Relaxed crystal structures

CuAlSi2P4 (Pc), relaxed in HSE06:
{"group": "Pn", "cell": {"a": 7.507, "b": 6.416, "c": 6.166, "beta": 90.08}, "sites": [["Si", "2a", 0.25, 0.1761, 0], ["Cu", "2a", 0.7514, 0.1621, 0.0061], ["Si", "2a", 0.0024, 0.6717, 0.0013], ["Al", "2a", 0.4997, 0.6626, 0.0016], ["P", "2a", 0.2588, 0.1708, 0.3681], ["P", "2a", 0.7429, 0.1546, 0.3766], ["P", "2a", 1.0002, 0.6822, 0.3696], ["P", "2a", 0.5014, 0.6618, 0.3877]]}

Cu4Al4Si7P12Se4 (P1), relaxed in HSE06:
{"group": "P1", "cell": {"a": 8.931, "b": 9.753, "c": 9.912, "alpha": 54.14, "beta": 62.18, "gamma": 64.06}, "sites": [["Si", "1a", 0.963, 0.037, 0.213], ["Si", "1a", 0.4742, 0.5481, 0.707], ["Si", "1a", 0.2901, 0.2148, 0.5457], ["Si", "1a", 0.7787, 0.7283, 0.0422], ["Si", "1a", 0.3353, 0.6718, 0.3401], ["Si", "1a", 0.8359, 0.1737, 0.8378], ["Si", "1a", 0.6691, 0.8448, 0.6664], ["Cu", "1a", 0.7017, 0.2989, 0.4617], ["Cu", "1a", 0.2087, 0.8109, 0.9533], ["Cu", "1a", 0.5552, 0.9616, 0.2933], ["Cu", "1a", 0.0457, 0.472, 0.787], ["Al", "1a", 0.0846, 0.9211, 0.5875], ["Al", "1a", 0.5868, 0.4308, 0.0787], ["Al", "1a", 0.4179, 0.0905, 0.9183], ["Al", "1a", 0.9212, 0.5866, 0.421], ["Se", "1a", 0.1411, 0.2278, 0.0495], ["P", "1a", 0.6484, 0.7367, 0.5298], ["P", "1a", 0.4682, 0.4057, 0.3607], ["P", "1a", 0.968, 0.9062, 0.8646], ["Se", "1a", 0.9053, 0.4921, 0.2521], ["P", "1a", 0.3998, 0.9871, 0.7641], ["P", "1a", 0.7377, 0.1467, 0.1063], ["P", "1a", 0.2448, 0.6418, 0.6094], ["P", "1a", 0.5184, 0.8568, 0.1591], ["P", "1a", 0.0275, 0.3491, 0.6583], ["Se", "1a", 0.3449, 0.5183, 0.9791], ["P", "1a", 0.8499, 0.0312, 0.473], ["Se", "1a", 0.263, 0.1321, 0.3875], ["P", "1a", 0.7778, 0.6233, 0.8914], ["P", "1a", 0.6131, 0.2833, 0.7275], ["P", "1a", 0.1145, 0.7763, 0.2288]]}

Cu4Ga4Si7P12Se4 (P1), relaxed in HSE06:
{"group": "P1", "cell": {"a": 8.941, "b": 9.74, "c": 9.904, "alpha": 54.19, "beta": 62.08, "gamma": 64.02}, "sites": [["Si", "1a", 0.963, 0.037, 0.213], ["Si", "1a", 0.4731, 0.5473, 0.7087], ["Si", "1a", 0.2898, 0.2143, 0.5455], ["Si", "1a", 0.7783, 0.7269, 0.0438], ["Si", "1a", 0.3349, 0.6715, 0.3403], ["Si", "1a", 0.8354, 0.1731, 0.8382], ["Si", "1a", 0.6681, 0.8441, 0.6672], ["Cu", "1a", 0.7019, 0.2992, 0.4614], ["Cu", "1a", 0.208, 0.8091, 0.9542], ["Cu", "1a", 0.5526, 0.9622, 0.2951], ["Cu", "1a", 0.0456, 0.4696, 0.79], ["Ga", "1a", 0.0825, 0.9186, 0.5892], ["Ga", "1a", 0.589, 0.4299, 0.0798], ["Ga", "1a", 0.4217, 0.0884, 0.917], ["Ga", "1a", 0.922, 0.5871, 0.4241], ["Se", "1a", 0.1413, 0.2271, 0.0509], ["P", "1a", 0.6467, 0.737, 0.5298], ["P", "1a", 0.4688, 0.4045, 0.3622], ["P", "1a", 0.9682, 0.9046, 0.8659], ["Se", "1a", 0.9055, 0.4911, 0.2527], ["P", "1a", 0.3979, 0.9858, 0.7652], ["P", "1a", 0.7369, 0.1448, 0.1079], ["P", "1a", 0.2441, 0.6396, 0.6111], ["P", "1a", 0.5181, 0.8566, 0.1605], ["P", "1a", 0.0273, 0.3482, 0.6605], ["Se", "1a", 0.3434, 0.5169, 0.981], ["P", "1a", 0.8483, 0.0315, 0.4737], ["Se", "1a", 0.2621, 0.1333, 0.3865], ["P", "1a", 0.7786, 0.6229, 0.8912], ["P", "1a", 0.6139, 0.2831, 0.7266], ["P", "1a", 0.115, 0.776, 0.2284]]}

CuSiB6 (Pbca), no spin, relaxed in HSE06:
{"group": "Pbca", "cell": {"a": 6.19, "b": 10.98, "c": 8.321}, "sites": [["Cu", "8c", 0.1178, 0.2069, 0.3238], ["Si", "8c", -0.0019, 0.3371, 0.1071], ["B", "8c", 0.1567, 0.0403, 0.1679], ["B", "8c", 0.8464, 0.0394, 0.1691], ["B", "8c", 0.2303, 0.0769, 0.9671], ["B", "8c", 0.7695, 0.078, 0.9694], ["B", "8c", 0.0018, 0.1515, 0.0541], ["B", "8c", 0.0003, 0.0992, 0.846]]}

CuSiB6 (P21/c), no spin, relaxed in HSE06:
{"group": "P2_1/c", "cell": {"a": 6.243, "b": 8.327, "c": 6.19, "beta": 118.29}, "sites": [["Cu", "4e", 0.4056, 0.3203, 0.3002], ["Si", "4e", 0.6754, 0.1056, 0.3475], ["B", "4e", 0.0785, 0.1669, 0.1955], ["B", "4e", 0.0803, 0.1699, 0.8859], ["B", "4e", 0.1532, 0.9668, 0.3039], ["B", "4e", 0.1559, 0.9698, 0.8444], ["B", "4e", 0.3037, 0.0532, 0.1524], ["B", "4e", 0.1985, 0.846, 0.0944]]}

Cu6Al6Si11P20Se4 (P1), relaxed in HSE06:
{"group": "P1", "cell": {"a": 9.911, "b": 8.933, "c": 11.661, "alpha": 88.22, "beta": 82.44, "gamma": 117.94}, "sites": [["Si", "1a", 0.108, 0.142, 0.142], ["Si", "1a", 0.7699, 0.464, 0.4854], ["Si", "1a", 0.4431, 0.8067, 0.8148], ["Si", "1a", 0.0606, 0.1963, 0.7007], ["Si", "1a", 0.7272, 0.522, 0.0314], ["Si", "1a", 0.4054, 0.859, 0.3647], ["Si", "1a", 0.781, 0.2227, 0.2315], ["Si", "1a", 0.447, 0.5555, 0.5648], ["Si", "1a", 0.1124, 0.8898, 0.8974], ["Si", "1a", 0.7265, 0.2739, 0.785], ["Si", "1a", 0.3923, 0.6067, 0.1179], ["Cu", "1a", 0.4519, 0.3078, 0.3092], ["Cu", "1a", 0.1175, 0.6299, 0.6479], ["Cu", "1a", 0.7797, 0.9643, 0.978], ["Cu", "1a", 0.7147, 0.0207, 0.5396], ["Cu", "1a", 0.3881, 0.3589, 0.8708], ["Cu", "1a", 0.0578, 0.687, 0.2037], ["Al", "1a", 0.1139, 0.3894, 0.3949], ["Al", "1a", 0.7791, 0.7138, 0.7298], ["Al", "1a", 0.447, 0.051, 0.0614], ["Al", "1a", 0.7256, 0.7742, 0.2807], ["Al", "1a", 0.3889, 0.1089, 0.6206], ["Al", "1a", 0.0552, 0.4473, 0.954], ["Se", "1a", 0.9992, 0.9107, 0.2797], ["P", "1a", 0.658, 0.2239, 0.6085], ["P", "1a", 0.3272, 0.5632, 0.9394], ["P", "1a", 0.9424, 0.9495, 0.8232], ["P", "1a", 0.6096, 0.2814, 0.1584], ["P", "1a", 0.2788, 0.6183, 0.4915], ["Se", "1a", 0.3122, 0.0352, 0.4335], ["P", "1a", 0.986, 0.3826, 0.768], ["P", "1a", 0.6521, 0.7115, 0.0956], ["P", "1a", 0.591, 0.7753, 0.6621], ["P", "1a", 0.2579, 0.1107, 0.9927], ["P", "1a", 0.9214, 0.4439, 0.3299], ["P", "1a", 0.6609, 0.9783, 0.3552], ["P", "1a", 0.3181, 0.3127, 0.6898], ["P", "1a", 0.9845, 0.6491, 0.0243], ["Se", "1a", 0.9371, 0.699, 0.5609], ["P", "1a", 0.6052, 0.0237, 0.9025], ["P", "1a", 0.269, 0.3558, 0.2349], ["Se", "1a", 0.9986, 0.1264, 0.522], ["P", "1a", 0.6515, 0.4588, 0.8583], ["P", "1a", 0.3225, 0.7961, 0.1925], ["P", "1a", 0.5958, 0.5203, 0.4155], ["P", "1a", 0.2604, 0.8526, 0.7487], ["P", "1a", 0.9257, 0.1883, 0.0792]]}

Cu5AgAl6Si11P20Se4 (P1), relaxed in HSE06:
{"group": "P1", "cell": {"a": 9.946, "b": 8.967, "c": 11.695, "alpha": 88.25, "beta": 82.39, "gamma": 117.92}, "sites": [["Si", "1a", 0.108, 0.142, 0.142], ["Si", "1a", 0.7684, 0.463, 0.4834], ["Si", "1a", 0.441, 0.8051, 0.8108], ["Si", "1a", 0.062, 0.1978, 0.696], ["Si", "1a", 0.7256, 0.5176, 0.0297], ["Si", "1a", 0.4043, 0.8575, 0.3629], ["Si", "1a", 0.7797, 0.2226, 0.2317], ["Si", "1a", 0.4467, 0.5549, 0.5627], ["Si", "1a", 0.1136, 0.8895, 0.8944], ["Si", "1a", 0.7246, 0.2752, 0.7812], ["Si", "1a", 0.3883, 0.6021, 0.1169], ["Cu", "1a", 0.4526, 0.307, 0.3073], ["Cu", "1a", 0.1151, 0.6263, 0.6458], ["Ag", "1a", 0.779, 0.9625, 0.976], ["Cu", "1a", 0.713, 0.0199, 0.5375], ["Cu", "1a", 0.3868, 0.3581, 0.8687], ["Cu", "1a", 0.0566, 0.6855, 0.2008], ["Al", "1a", 0.1123, 0.3898, 0.3926], ["Al", "1a", 0.7783, 0.7121, 0.7262], ["Al", "1a", 0.4427, 0.0489, 0.0605], ["Al", "1a", 0.7241, 0.7721, 0.2808], ["Al", "1a", 0.3872, 0.107, 0.6187], ["Al", "1a", 0.0564, 0.4505, 0.951], ["Se", "1a", 0.9974, 0.9086, 0.2771], ["P", "1a", 0.6564, 0.2233, 0.6056], ["P", "1a", 0.3272, 0.5635, 0.9369], ["P", "1a", 0.9515, 0.948, 0.8106], ["P", "1a", 0.6085, 0.2777, 0.1564], ["P", "1a", 0.2783, 0.6172, 0.4895], ["Se", "1a", 0.3122, 0.0342, 0.4312], ["P", "1a", 0.9837, 0.3797, 0.7664], ["P", "1a", 0.644, 0.6966, 0.1006], ["P", "1a", 0.5908, 0.7746, 0.6596], ["P", "1a", 0.2558, 0.1106, 0.9913], ["P", "1a", 0.9194, 0.444, 0.3283], ["P", "1a", 0.6595, 0.9769, 0.3532], ["P", "1a", 0.3181, 0.3127, 0.6871], ["P", "1a", 0.9831, 0.6494, 0.0215], ["Se", "1a", 0.9356, 0.6958, 0.5585], ["P", "1a", 0.5939, 0.0267, 0.8965], ["P", "1a", 0.2683, 0.3535, 0.2351], ["Se", "1a", 0.9974, 0.1277, 0.5187], ["P", "1a", 0.6505, 0.4594, 0.8561], ["P", "1a", 0.3211, 0.7936, 0.1908], ["P", "1a", 0.5947, 0.5188, 0.4143], ["P", "1a", 0.2582, 0.8492, 0.7453], ["P", "1a", 0.9331, 0.2006, 0.0824]]}

Cu5AgAl6Si11P20Se4 (P1), no spin, relaxed in HSE06:
{"group": "P1", "cell": {"a": 9.932, "b": 8.963, "c": 11.713, "alpha": 88.09, "beta": 82.74, "gamma": 118.02}, "sites": [["Si", "1a", 0.108, 0.142, 0.142], ["Si", "1a", 0.7792, 0.4794, 0.4813], ["Si", "1a", 0.443, 0.8135, 0.8116], ["Si", "1a", 0.0571, 0.9405, 0.4416], ["Si", "1a", 0.7282, 0.5298, 0.0265], ["Si", "1a", 0.3925, 0.8557, 0.362], ["Si", "1a", 0.7811, 0.2267, 0.2277], ["Si", "1a", 0.4568, 0.5684, 0.5618], ["Si", "1a", 0.1105, 0.8848, 0.8996], ["Si", "1a", 0.7212, 0.2826, 0.7842], ["Si", "1a", 0.391, 0.6129, 0.1112], ["Ag", "1a", 0.447, 0.302, 0.3103], ["Cu", "1a", 0.1198, 0.6468, 0.6404], ["Cu", "1a", 0.7715, 0.9664, 0.9814], ["Cu", "1a", 0.7137, 0.0281, 0.5335], ["Cu", "1a", 0.3872, 0.3642, 0.8734], ["Cu", "1a", 0.0552, 0.6912, 0.2038], ["Al", "1a", 0.1135, 0.3877, 0.3895], ["Al", "1a", 0.7804, 0.7209, 0.7265], ["Al", "1a", 0.4455, 0.0534, 0.0568], ["Al", "1a", 0.7243, 0.7851, 0.2807], ["Al", "1a", 0.3909, 0.1174, 0.6179], ["Al", "1a", 0.0505, 0.4471, 0.9515], ["P", "1a", 0.9955, 0.897, 0.2638], ["P", "1a", 0.6633, 0.2354, 0.604], ["P", "1a", 0.3242, 0.5686, 0.934], ["Se", "1a", 0.9528, 0.9609, 0.8166], ["P", "1a", 0.6176, 0.2853, 0.1454], ["P", "1a", 0.2781, 0.6161, 0.4892], ["P", "1a", 0.3129, 0.036, 0.4347], ["Se", "1a", 0.9811, 0.3709, 0.7633], ["P", "1a", 0.6495, 0.7138, 0.0958], ["P", "1a", 0.5939, 0.7875, 0.6603], ["P", "1a", 0.2554, 0.1128, 0.9901], ["P", "1a", 0.9221, 0.4464, 0.3274], ["P", "1a", 0.6506, 0.9843, 0.3523], ["Se", "1a", 0.3095, 0.3194, 0.6803], ["P", "1a", 0.9834, 0.6471, 0.0248], ["P", "1a", 0.9405, 0.6977, 0.567], ["P", "1a", 0.6049, 0.0298, 0.8991], ["P", "1a", 0.2629, 0.3647, 0.2267], ["Se", "1a", 0.9977, 0.1339, 0.5238], ["P", "1a", 0.6486, 0.4676, 0.855], ["P", "1a", 0.3193, 0.7985, 0.1869], ["P", "1a", 0.6062, 0.5387, 0.4157], ["P", "1a", 0.2609, 0.8603, 0.7474], ["P", "1a", 0.9256, 0.1882, 0.0781]]}

LiCu5Al6Si11P20Se4 (P1), relaxed in HSE06:
{"group": "P1", "cell": {"a": 9.933, "b": 8.952, "c": 11.679, "alpha": 88.17, "beta": 82.39, "gamma": 117.92}, "sites": [["Si", "1a", 0.108, 0.142, 0.142], ["Si", "1a", 0.7681, 0.463, 0.484], ["Si", "1a", 0.4406, 0.8045, 0.8122], ["Si", "1a", 0.0603, 0.1953, 0.6977], ["Si", "1a", 0.7252, 0.5192, 0.0302], ["Si", "1a", 0.4038, 0.8574, 0.3634], ["Si", "1a", 0.7795, 0.2227, 0.232], ["Si", "1a", 0.446, 0.5544, 0.563], ["Si", "1a", 0.1123, 0.8885, 0.8951], ["Si", "1a", 0.7237, 0.2727, 0.7827], ["Si", "1a", 0.3898, 0.6036, 0.1168], ["Cu", "1a", 0.4517, 0.3064, 0.3082], ["Cu", "1a", 0.1148, 0.6262, 0.6467], ["Li", "1a", 0.782, 0.9689, 0.9752], ["Cu", "1a", 0.7127, 0.0193, 0.5381], ["Cu", "1a", 0.3866, 0.3576, 0.8691], ["Cu", "1a", 0.0565, 0.6857, 0.2016], ["Al", "1a", 0.1123, 0.389, 0.3931], ["Al", "1a", 0.778, 0.7118, 0.7274], ["Al", "1a", 0.4438, 0.0492, 0.0603], ["Al", "1a", 0.7237, 0.7727, 0.279], ["Al", "1a", 0.3869, 0.1068, 0.6192], ["Al", "1a", 0.0546, 0.4478, 0.9522], ["Se", "1a", 0.997, 0.9086, 0.2779], ["P", "1a", 0.6559, 0.2225, 0.6064], ["P", "1a", 0.3257, 0.562, 0.9378], ["P", "1a", 0.9469, 0.9473, 0.8157], ["P", "1a", 0.6081, 0.2787, 0.157], ["P", "1a", 0.2774, 0.6167, 0.4901], ["Se", "1a", 0.3109, 0.0335, 0.432], ["P", "1a", 0.9831, 0.3789, 0.767], ["P", "1a", 0.6475, 0.7045, 0.0958], ["P", "1a", 0.5898, 0.7736, 0.6604], ["P", "1a", 0.2559, 0.1097, 0.9915], ["P", "1a", 0.9196, 0.4437, 0.3289], ["P", "1a", 0.6591, 0.9767, 0.3539], ["P", "1a", 0.3171, 0.3117, 0.6879], ["P", "1a", 0.9828, 0.6482, 0.0224], ["Se", "1a", 0.9355, 0.6963, 0.5593], ["P", "1a", 0.5977, 0.0236, 0.8986], ["P", "1a", 0.2688, 0.354, 0.2349], ["Se", "1a", 0.9969, 0.1263, 0.5197], ["P", "1a", 0.6501, 0.4579, 0.8568], ["P", "1a", 0.3209, 0.7938, 0.1912], ["P", "1a", 0.5947, 0.5193, 0.414], ["P", "1a", 0.2579, 0.849, 0.7463], ["P", "1a", 0.9297, 0.1959, 0.0824]]}

Cu4Al4Si7P12Se4 (P-4), relaxed in HSE06:
{"group": "P-4", "cell": {"a": 7.57, "c": 10.474}, "sites": [["Si", "1c", 0.5, 0.5, 0], ["Si", "2g", 0, 0.5, 0.4978], ["Si", "4h", 0.2584, 0.2537, 0.253], ["Al", "1b", 0, 0, 0.5], ["Al", "1d", 0.5, 0.5, 0.5], ["Al", "2g", 0, 0.5, -0.0038], ["Cu", "4h", 0.2557, 0.2491, 0.7465], ["Se", "4h", 0.2295, 0.0144, 0.1219], ["P", "4h", 0.7413, 0.5027, 0.1275], ["P", "4h", 0.742, 0.0071, 0.63], ["P", "4h", 0.2416, 0.4985, 0.6256]]}

Cu4Al4Si7P12Se4 (P-4), relaxed in HSE06:
{"group": "P-4", "cell": {"a": 5.355, "c": 20.958}, "sites": [["Al", "1c", 0.5, 0.5, 0], ["Al", "1d", 0.5, 0.5, 0.5], ["Al", "2e", 0, 0, 0.2536], ["Si", "1b", 0, 0, 0.5], ["Si", "2f", 0.5, 0.5, 0.2512], ["Si", "2g", 0, 0.5, 0.1291], ["Si", "2g", 0, 0.5, 0.6239], ["Cu", "2g", 0, 0.5, 0.8695], ["Cu", "2g", 0, 0.5, 0.3762], ["Se", "4h", 0.2185, 0.2437, 0.0615], ["P", "4h", 0.7474, 0.2586, 0.1885], ["P", "4h", 0.7361, 0.7424, 0.3161], ["P", "4h", 0.2372, 0.2439, 0.5639]]}
